Relaxed crystal structures

ZnIn2SeS3 (P2/m), relaxed in r2SCAN+rVV10:
{"group": "P2/m", "cell": {"a": 6.767, "b": 3.913, "c": 12.746, "beta": 99.95}, "sites": [["Zn", "2m", 0.235, 0, 0.7049], ["In", "1a", 0, 0, 0], ["In", "1e", 0.5, 0.5, 0], ["In", "2n", 0.2733, 0.5, 0.3124], ["Se", "2n", 0.3521, 0.5, 0.6216], ["S", "2m", 0.1041, 0, 0.3719], ["S", "2m", 0.2969, 0, 0.8918], ["S", "2n", 0.2013, 0.5, 0.1094]]}

ZnIn2SeS3 (P1), relaxed in r2SCAN+rVV10:
{"group": "P1", "cell": {"a": 5.518, "b": 5.525, "c": 6.845, "alpha": 65.59, "beta": 66.42, "gamma": 89.5}, "sites": [["Zn", "1a", 0, 0, 0], ["In", "1a", 0.5048, 0.5047, 0.0038], ["In", "1a", 0.7466, 0.2545, 0.5084], ["Se", "1a", 0.1352, 0.0747, 0.2755], ["S", "1a", 0.6204, 0.6535, 0.2565], ["S", "1a", 0.3535, 0.8765, 0.7486], ["S", "1a", 0.9045, 0.3868, 0.7492]]}

AgInSnS4 (Imma), relaxed in r2SCAN+rVV10:
{"group": "Imma", "cell": {"a": 7.615, "b": 7.621, "c": 10.775}, "sites": [["Ag", "4e", 0, 0.25, 0.618], ["In", "4a", 0, 0, 0], ["Sn", "4c", 0.25, 0.25, 0.25], ["S", "8h", 0, 0.0178, 0.2457], ["S", "8i", 0.2332, 0.25, 0.0135]]}
